Relaxed structures: P-3m1 PtSe2(0001) on R3m KNO3(11-20)

9 cells of PtSe2(0001) on 4 of KNO3(11-20), with [1-100] along [1-102]; the film is strained by −1.9% and −2.8% in the plane and +4.1% along its normal. The learned potential PET-MAD placed the film on the substrate, for up to three pairs of terminations. DFT then relaxed up to 6 Å on each side of the interface, with the rest of the substrate held and the rest of the film rigid, and the same atoms of each slab alone.

The interface (28 K, 28 N, 84 O, 27 Pt and 54 Se atoms), relaxed in r2SCAN+rVV10:
221
Lattice="1.2526 6.1993 0 -15.4271 6.1993 0 0 0 48" pbc="T T F"
O -9.23 4.579 6.834
O -5.06 4.579 6.834
O -0.89 4.579 6.834
O -12.147 10.778 6.834
O -4.384 2.702 7.688
O -0.214 2.702 7.688
K -11.31 6.207 7.695
K -7.14 6.207 7.695
K -2.97 6.207 7.695
K 1.2 6.207 7.695
O -11.471 8.901 7.688
O -7.301 8.901 7.688
N -9.249 3.734 7.758
N -5.079 3.734 7.758
N -0.909 3.734 7.758
N -12.166 9.934 7.758
O -5.778 3.95 8.781
O -1.608 3.95 8.781
O -12.865 10.15 8.781
O -8.695 10.15 8.781
O -13.481 7.015 9.346
O -9.311 7.015 9.346
O -5.141 7.015 9.346
O -0.971 7.015 9.346
K -3.597 3.033 10.428
K 0.573 3.033 10.428
O -12.049 5.784 10.409
O -7.879 5.784 10.409
O -3.709 5.784 10.409
O 0.461 5.784 10.409
N -13.009 6.587 10.422
N -8.839 6.587 10.422
N -4.669 6.587 10.422
N -0.499 6.587 10.422
K -10.684 9.232 10.428
K -6.514 9.232 10.428
O -13.465 6.999 11.513
O -9.295 6.999 11.513
O -5.125 6.999 11.513
O -0.955 6.999 11.513
O -5.747 3.922 12.085
O -1.577 3.922 12.085
O -12.834 10.122 12.085
O -8.664 10.122 12.085
O -4.323 2.677 13.178
O -0.153 2.677 13.178
N -5.282 3.496 13.178
N -1.112 3.496 13.178
K -11.317 6.131 13.178
K -7.147 6.131 13.178
K -2.977 6.131 13.178
K 1.193 6.131 13.178
O -11.41 8.876 13.178
O -7.24 8.876 13.178
N -12.369 9.695 13.178
N -8.199 9.695 13.178
O -5.747 3.922 14.27
O -1.577 3.922 14.27
O -12.834 10.122 14.27
O -8.664 10.122 14.27
O -13.46 7.022 14.804
O -9.29 7.022 14.804
O -5.12 7.022 14.804
O -0.951 7.022 14.804
K -3.603 3.031 15.896
K 0.567 3.031 15.896
O -12.036 5.776 15.896
O -7.867 5.776 15.896
O -3.697 5.776 15.896
O 0.473 5.776 15.896
N -12.996 6.596 15.896
N -8.826 6.596 15.896
N -4.656 6.596 15.896
N -0.486 6.596 15.896
K -10.691 9.231 15.896
K -6.521 9.231 15.896
O -13.46 7.022 16.988
O -9.29 7.022 16.988
O -5.12 7.022 16.988
O -0.951 7.022 16.988
O -5.747 3.922 17.522
O -1.577 3.922 17.522
O -12.834 10.122 17.522
O -8.664 10.122 17.522
O -4.323 2.677 18.614
O -0.153 2.677 18.614
N -5.282 3.496 18.614
N -1.112 3.496 18.614
K -11.317 6.131 18.614
K -7.147 6.131 18.614
K -2.977 6.131 18.614
K 1.193 6.131 18.614
O -11.41 8.876 18.614
O -7.24 8.876 18.614
N -12.369 9.695 18.614
N -8.199 9.695 18.614
O -5.747 3.922 19.706
O -1.577 3.922 19.706
O -12.834 10.122 19.706
O -8.664 10.122 19.706
O -13.464 7.014 20.271
O -9.291 7.005 20.252
O -5.113 7.001 20.254
O -0.944 7.008 20.272
K -3.615 3.043 21.347
N -8.829 6.613 21.349
K -10.695 9.239 21.332
K -6.513 9.245 21.324
K 0.544 3.035 21.357
O -12.056 5.791 21.388
O -7.867 5.809 21.374
O -3.694 5.807 21.388
O 0.463 5.789 21.396
N -13.012 6.603 21.366
N -4.645 6.623 21.355
N -0.486 6.608 21.368
O -13.481 7.042 22.443
O -9.298 7.064 22.42
O -5.103 7.089 22.425
O -0.945 7.07 22.44
O -5.787 4.01 22.947
O -8.691 10.178 22.94
O -1.659 4.005 22.97
O -12.909 10.156 22.987
N -9.2 3.801 23.937
N -0.942 3.822 23.984
N -5.068 3.858 23.963
O -11.407 8.972 24.019
O -7.222 8.986 24.012
N -12.143 9.981 23.968
K -0.035 0.082 24.12
O -4.355 2.841 24.089
O -0.238 2.795 24.084
K -11.276 6.275 24.074
K -7.121 6.328 24.072
K -2.949 6.356 24.116
O -9.17 4.667 24.846
O -5.048 4.758 24.843
O -0.913 4.704 24.883
O -12.088 10.854 24.871
Se -3.337 4.151 27.42
Se -6.976 4.858 27.417
Se -4.539 7.609 27.385
Se 0.238 3.47 27.525
Se -10.555 5.576 27.519
Se -0.933 6.94 27.459
Se -8.143 8.306 27.45
Se -11.683 8.995 27.549
Se -14.07 6.278 27.552
Pt -5.362 3.478 28.738
Pt -1.789 2.796 28.828
Pt -8.939 4.171 28.801
Pt -2.955 6.231 28.764
Pt -6.525 6.917 28.766
Pt 0.613 5.554 28.864
Pt -10.089 7.616 28.877
Pt -13.652 8.314 28.93
Pt -11.256 11.067 28.893
Se -3.81 2.1 30.112
Se -4.94 5.529 30.085
Se -6.086 8.983 30.1
Se -0.242 1.416 30.225
Se -1.403 4.867 30.154
Se -8.47 6.214 30.153
Se -9.648 9.685 30.197
Se -13.248 10.389 30.242
Se -12.053 6.916 30.251
Se 0.218 3.462 33.087
Se -3.35 4.151 33.087
Se -6.917 4.84 33.087
Se -10.485 5.529 33.087
Se -14.052 6.217 33.087
Se -0.94 6.906 33.087
Se -4.507 7.595 33.087
Se -8.075 8.284 33.087
Se -11.642 8.973 33.087
Pt -1.769 2.769 34.444
Pt -5.336 3.458 34.444
Pt -8.904 4.146 34.444
Pt 0.641 5.524 34.444
Pt -2.926 6.213 34.444
Pt -6.494 6.902 34.444
Pt -10.061 7.591 34.444
Pt -13.629 8.279 34.444
Pt -11.219 11.035 34.444
Se -0.189 1.387 35.801
Se -3.756 2.076 35.801
Se -1.346 4.831 35.801
Se -4.913 5.52 35.801
Se -8.481 6.208 35.801
Se -12.048 6.897 35.801
Se -6.071 8.964 35.801
Se -9.638 9.652 35.801
Se -13.206 10.341 35.801
Se 0.241 3.437 38.583
Se -3.327 4.125 38.583
Se -6.894 4.814 38.583
Se -10.462 5.503 38.583
Se -14.029 6.192 38.583
Se -0.917 6.881 38.583
Se -4.484 7.569 38.583
Se -8.052 8.258 38.583
Se -11.619 8.947 38.583
Pt -1.747 2.743 39.92
Pt -5.315 3.432 39.92
Pt -8.882 4.121 39.92
Pt 0.663 5.498 39.92
Pt -2.905 6.187 39.92
Pt -6.472 6.876 39.92
Pt -10.039 7.565 39.92
Pt -13.607 8.254 39.92
Pt -11.197 11.009 39.92
Se -0.167 1.361 41.281
Se -3.735 2.05 41.281
Se -1.325 4.805 41.281
Se -4.892 5.494 41.281
Se -8.459 6.183 41.281
Se -12.027 6.872 41.281
Se -6.049 8.938 41.281
Se -9.617 9.627 41.281
Se -13.184 10.316 41.281

The strained slab of P-3m1 PtSe2(0001) alone (27 Pt and 54 Se atoms), relaxed in r2SCAN+rVV10:
81
Lattice="1.2526 6.1993 0 -15.4271 6.1993 0 0 0 26.88" pbc="T T F"
Se 0.163 3.495 6.602
Se -3.403 4.183 6.603
Se -6.973 4.873 6.603
Se -10.54 5.562 6.603
Se -14.107 6.251 6.602
Se -0.995 6.938 6.603
Se -4.562 7.628 6.603
Se -8.13 8.316 6.602
Se -11.697 9.005 6.604
Pt -1.823 2.801 7.965
Pt -5.391 3.492 7.965
Pt -8.959 4.179 7.965
Pt 0.586 5.556 7.966
Pt -2.982 6.246 7.965
Pt -6.55 6.935 7.965
Pt -10.116 7.625 7.965
Pt -13.685 8.313 7.966
Pt -11.274 11.068 7.966
Se -0.243 1.419 9.305
Se -3.812 2.108 9.304
Se -1.401 4.863 9.305
Se -4.969 5.553 9.306
Se -8.536 6.242 9.305
Se -12.103 6.931 9.305
Se -6.125 8.997 9.305
Se -9.695 9.685 9.306
Se -13.261 10.373 9.305
Se 0.188 3.473 12.085
Se -3.379 4.162 12.085
Se -6.947 4.85 12.085
Se -10.514 5.539 12.085
Se -14.081 6.228 12.085
Se -0.969 6.917 12.085
Se -4.537 7.606 12.085
Se -8.104 8.294 12.085
Se -11.671 8.983 12.085
Pt -1.798 2.78 13.442
Pt -5.366 3.468 13.442
Pt -8.933 4.157 13.442
Pt 0.612 5.535 13.442
Pt -2.956 6.224 13.442
Pt -6.523 6.912 13.442
Pt -10.09 7.601 13.442
Pt -13.658 8.29 13.442
Pt -11.248 11.045 13.442
Se -0.218 1.397 14.799
Se -3.785 2.086 14.799
Se -1.375 4.841 14.799
Se -4.943 5.53 14.799
Se -8.51 6.219 14.799
Se -12.077 6.908 14.799
Se -6.1 8.974 14.799
Se -9.667 9.663 14.799
Se -13.235 10.352 14.799
Se 0.211 3.447 17.58
Se -3.356 4.136 17.58
Se -6.923 4.825 17.58
Se -10.491 5.514 17.58
Se -14.058 6.202 17.58
Se -0.946 6.891 17.58
Se -4.513 7.58 17.58
Se -8.081 8.269 17.58
Se -11.648 8.958 17.58
Pt -1.777 2.754 18.918
Pt -5.344 3.443 18.918
Pt -8.911 4.131 18.918
Pt 0.633 5.509 18.918
Pt -2.934 6.198 18.918
Pt -6.501 6.887 18.918
Pt -10.069 7.575 18.918
Pt -13.636 8.264 18.918
Pt -11.226 11.02 18.918
Se -0.196 1.372 20.278
Se -3.764 2.06 20.278
Se -1.354 4.816 20.278
Se -4.921 5.505 20.278
Se -8.489 6.193 20.278
Se -12.056 6.882 20.278
Se -6.079 8.948 20.278
Se -9.646 9.637 20.278
Se -13.213 10.326 20.278
